Relaxed point defects in Cs3Bi2I6Br3 (P-3m1)

Each is one defect in a periodic cell, named by the atoms that it adds and removes. Nearby atoms may have rearranged, and its site needn't be the most stable one. Unless it was free, the lattice is the bulk crystal's, which may come from another functional.

Te in place of one I atom (Bi8Br12Cs12I23Te, charge -1), loosely relaxed in r2SCAN+rVV10:
56
Lattice="0 0 10.1746 16.6282 0 0 8.3141 14.4005 0" pbc="T T T"
Cs 8.301 0.015 0.03
Br 2.155 3.554 0.015
Br 10.373 3.592 0.017
Br 6.243 10.805 0.002
Br 18.721 10.819 0.01
Br 12.487 14.382 0.012
Br 20.779 14.387 0.003
Br 14.555 3.552 0.05
Br 16.696 7.218 0.051
Bi 4.123 2.415 1.755
Bi 12.477 2.394 1.775
Bi 8.317 9.593 1.779
Bi 16.635 9.596 1.774
Cs 8.305 4.746 3.273
Cs 12.511 12.032 3.28
Cs 20.758 12.014 3.282
I 14.575 1.133 3.398
I 2.032 1.168 3.39
I 6.286 1.165 3.407
I 10.34 1.165 3.397
I 4.172 4.846 3.399
I 12.478 4.836 3.392
Cs 16.603 4.81 3.438
I 10.44 8.347 3.381
I 6.181 8.375 3.384
I 14.493 8.39 3.359
I 18.752 8.392 3.413
I 8.335 12.046 3.394
I 16.632 12.054 3.41
Te 14.476 6.064 6.71
I 16.653 2.307 6.776
I 8.316 2.361 6.776
I 6.206 6.043 6.769
I 10.457 6.03 6.806
I 18.825 6.015 6.784
I 20.779 9.545 6.79
I 12.46 9.567 6.758
I 10.347 13.229 6.782
I 14.601 13.232 6.793
I 18.666 13.239 6.786
I 22.919 13.219 6.787
Cs 4.089 2.442 6.912
Cs 12.597 2.509 6.884
Cs 16.606 9.45 6.886
Cs 8.319 9.601 6.904
Bi 16.446 4.917 8.219
Bi 8.32 4.807 8.384
Bi 12.474 12.002 8.384
Bi 20.786 12.006 8.386
Cs 12.636 7.123 10.108
Cs 16.65 0.149 10.163
Br 6.246 3.594 10.171
Cs 20.675 7.102 10.17
Br 8.298 7.205 10.171
Br 10.388 10.796 10.168
Br 14.549 10.799 10.17

Te in place of one I atom (Bi8Br12Cs12I23Te, charge +1), loosely relaxed in r2SCAN+rVV10:
56
Lattice="0 0 10.1746 16.6282 0 0 8.3141 14.4005 0" pbc="T T T"
Br 12.396 0.038 0.035
Cs 8.552 0.061 0.03
Br 8.197 7.122 0.043
Cs 8.357 14.165 0.01
Br 10.606 10.503 0.055
Br 10.131 3.559 0.172
Cs 12.115 6.95 0.245
Br 14.75 11.478 0.315
Bi 3.991 2.337 1.728
Bi 12.454 2.443 1.826
Bi 16.701 9.8 1.826
Bi 8.373 9.536 1.856
Cs 16.597 4.985 2.769
I 6.306 1.132 3.147
I 14.711 1.121 3.133
I 4.036 4.804 3.253
I 18.769 8.323 3.333
I 14.453 8.561 3.265
Cs 12.491 12.02 3.256
Cs 20.919 12.038 3.294
Cs 8.278 4.75 3.365
I 6.148 8.345 3.351
I 8.334 12.028 3.396
I 10.41 1.208 3.536
I 12.51 4.861 3.51
I 16.909 12.14 3.526
I 2.041 1.094 3.583
I 10.416 8.347 3.632
I 15.639 3.379 6.094
Te 14.471 6.139 6.57
I 6.161 6.008 6.652
I 20.97 9.655 6.717
I 10.441 12.618 6.668
I 14.619 13.098 6.717
Cs 4.148 2.349 6.791
I 8.155 2.26 6.792
Cs 17.04 9.657 6.758
I 18.728 13.261 6.844
I 23.025 13.521 6.833
I 10.398 5.949 6.921
I 18.873 6.022 6.918
Cs 8.273 9.419 6.955
Cs 12.113 2.387 7.134
I 13.296 8.861 7.309
Bi 8.158 4.738 8.406
Bi 16.503 5.155 8.44
Bi 20.933 12.095 8.392
Bi 12.638 11.871 8.481
Br 12.146 14.248 9.899
Br 5.857 3.639 9.986
Br 14.277 3.824 10.035
Br 16.51 7.483 10.032
Br 18.38 3.205 10.096
Cs 4.302 7.363 10.122
Br 18.869 10.792 10.144
Br 6.388 10.842 10.162

Te in place of one I atom (Bi8Br12Cs12I23Te, charge +3), relaxed in r2SCAN+rVV10:
56
Lattice="0 0 10.1746 16.6282 0 0 8.3141 14.4005 0" pbc="T T T"
Br 8.388 7.175 0.028
Br 10.448 10.741 0.009
Br 18.291 3.624 0.052
Br 10.02 3.425 0.298
Br 14.494 11.17 0.315
Cs 12.304 7.309 0.668
Bi 12.451 2.318 1.712
Bi 16.709 9.653 1.704
Bi 4.184 2.386 1.773
Bi 8.292 9.616 1.851
I 6.381 1.109 3.11
I 14.719 1.236 3.21
Cs 8.245 4.839 3.224
Cs 16.594 4.811 3.248
I 18.753 8.21 3.228
Cs 12.402 12.041 3.229
I 6.059 8.403 3.301
Cs 20.862 11.986 3.254
I 8.246 12.149 3.316
I 10.451 1.037 3.412
I 2.105 1.151 3.357
I 4.215 4.807 3.351
I 16.838 12.032 3.395
I 12.306 4.801 3.647
I 14.477 8.536 3.633
I 10.257 8.482 3.758
Te 13.004 6.905 5.763
I 6.52 6.182 6.576
I 10.391 12.921 6.59
Cs 12.522 2.046 6.718
Cs 4.224 2.358 6.675
I 8.363 2.368 6.719
I 16.486 2.453 6.717
I 20.884 9.543 6.729
Cs 17.02 9.683 6.673
I 14.631 13.147 6.729
I 18.678 13.209 6.734
I 22.967 13.197 6.738
I 18.746 6.022 6.865
Cs 8.259 9.66 7.039
I 11.301 5.536 7.636
I 13.376 9.047 7.624
Bi 20.846 11.984 8.308
Bi 8.243 4.737 8.449
Bi 12.5 12.094 8.446
Bi 16.597 4.81 8.482
Br 5.999 3.823 9.846
Br 3.877 0.083 9.853
Br 12.494 0.131 10.102
Br 14.247 3.921 10.074
Cs 4.35 7.341 10.075
Br 16.26 7.306 10.051
Br 18.611 10.707 10.086
Cs 8.307 14.216 10.077
Cs 16.819 14.283 10.097
Br 22.868 10.83 10.151

Te in place of one I atom (Bi8Br12Cs12I23Te, atomic moments summing to 0.6 μB), relaxed in r2SCAN+rVV10:
56
Lattice="0 0 10.1746 16.6282 0 0 8.3141 14.4005 0" pbc="T T T"
Cs 8.498 0.105 0.05
Br 18.408 3.411 0.145
Br 18.992 10.652 0.091
Cs 12.245 7.044 0.23
Br 10.681 10.597 0.191
Br 14.823 11.442 0.157
Br 10.067 3.596 0.284
Bi 4.025 2.373 1.709
Bi 12.45 2.429 1.793
Bi 8.355 9.57 1.816
Bi 16.646 9.688 1.756
I 6.367 1.163 3.143
I 14.76 1.165 3.076
Cs 16.609 4.779 3.11
I 6.038 8.441 3.238
I 14.345 8.606 3.226
Cs 12.528 12.096 3.224
I 18.616 8.169 3.347
Cs 20.88 12.06 3.254
Cs 8.226 4.731 3.385
I 4.115 4.798 3.369
I 8.337 12.038 3.385
I 2.119 1.042 3.526
I 12.575 4.822 3.534
I 16.889 12.052 3.484
I 10.472 1.152 3.581
I 10.311 8.255 3.616
Te 14.536 6.148 6.484
I 16.426 2.564 6.584
I 6.243 6.068 6.629
I 20.883 9.618 6.702
I 14.527 13.219 6.651
I 22.873 13.41 6.702
I 8.215 2.291 6.814
Cs 4.051 2.394 6.824
Cs 16.887 9.612 6.778
I 10.321 12.79 6.752
Cs 8.292 9.466 6.918
I 18.604 13.205 6.928
Cs 12.372 2.391 6.956
I 10.498 5.929 6.983
I 18.881 6.047 6.968
I 12.933 9.224 7.176
Bi 16.447 4.995 8.299
Bi 8.203 4.771 8.41
Bi 12.6 11.919 8.434
Bi 20.869 12.041 8.385
Br 3.923 0.043 9.963
Br 5.839 3.748 9.958
Br 14.198 3.801 10.002
Br 16.229 7.468 9.961
Br 6.525 10.95 10.037
Cs 8.438 14.319 10.043
Cs 4.203 7.227 10.144
Br 12.354 0.061 10.159
Br 8.196 7.194 10.163

Te in place of one I atom (Bi8Br12Cs12I23Te, charge +2, atomic moments summing to 0.6 μB), loosely relaxed in r2SCAN+rVV10:
56
Lattice="0 0 10.1746 16.6282 0 0 8.3141 14.4005 0" pbc="T T T"
Br 18.816 10.759 0.024
Br 8.214 7.115 0.057
Br 10.608 10.548 0.07
Cs 16.843 14.35 0.053
Br 20.704 14.382 0.068
Br 10.046 3.469 0.203
Cs 11.98 6.988 0.376
Br 14.671 11.318 0.373
Bi 4.033 2.389 1.705
Bi 12.445 2.437 1.787
Bi 8.38 9.548 1.879
Bi 16.757 9.745 1.885
Cs 16.663 4.875 2.678
I 14.784 1.2 3.035
I 6.294 1.178 3.115
I 4.064 4.856 3.204
I 18.873 8.35 3.338
Cs 12.466 11.989 3.288
Cs 20.942 12.054 3.29
Cs 8.317 4.77 3.378
I 6.162 8.358 3.355
I 8.326 12.052 3.395
I 2.044 1.147 3.505
I 10.489 1.161 3.544
I 12.466 4.839 3.482
I 16.888 12.111 3.538
I 14.656 8.367 3.583
I 10.435 8.399 3.696
I 15.448 3.501 6.024
Te 14.356 6.286 6.529
I 6.225 6.03 6.618
Cs 4.188 2.406 6.723
I 20.974 9.646 6.708
I 10.411 12.685 6.684
I 14.622 13.073 6.712
I 8.15 2.251 6.79
I 18.783 6.06 6.787
Cs 17.077 9.723 6.84
I 22.944 13.519 6.788
I 18.686 13.218 6.882
I 10.516 5.899 6.976
Cs 8.28 9.424 6.97
Cs 12.031 2.261 7.188
I 13.334 8.848 7.512
Bi 8.182 4.727 8.405
Bi 16.54 5.119 8.415
Bi 20.932 12.072 8.394
Bi 12.602 11.957 8.51
Br 18.325 3.25 9.902
Br 5.831 3.707 9.914
Br 14.151 4.001 9.888
Br 12.189 14.304 9.901
Cs 4.349 7.374 10.078
Br 16.586 7.398 10.057
Br 6.422 10.809 10.123
Cs 8.385 14.088 10.135
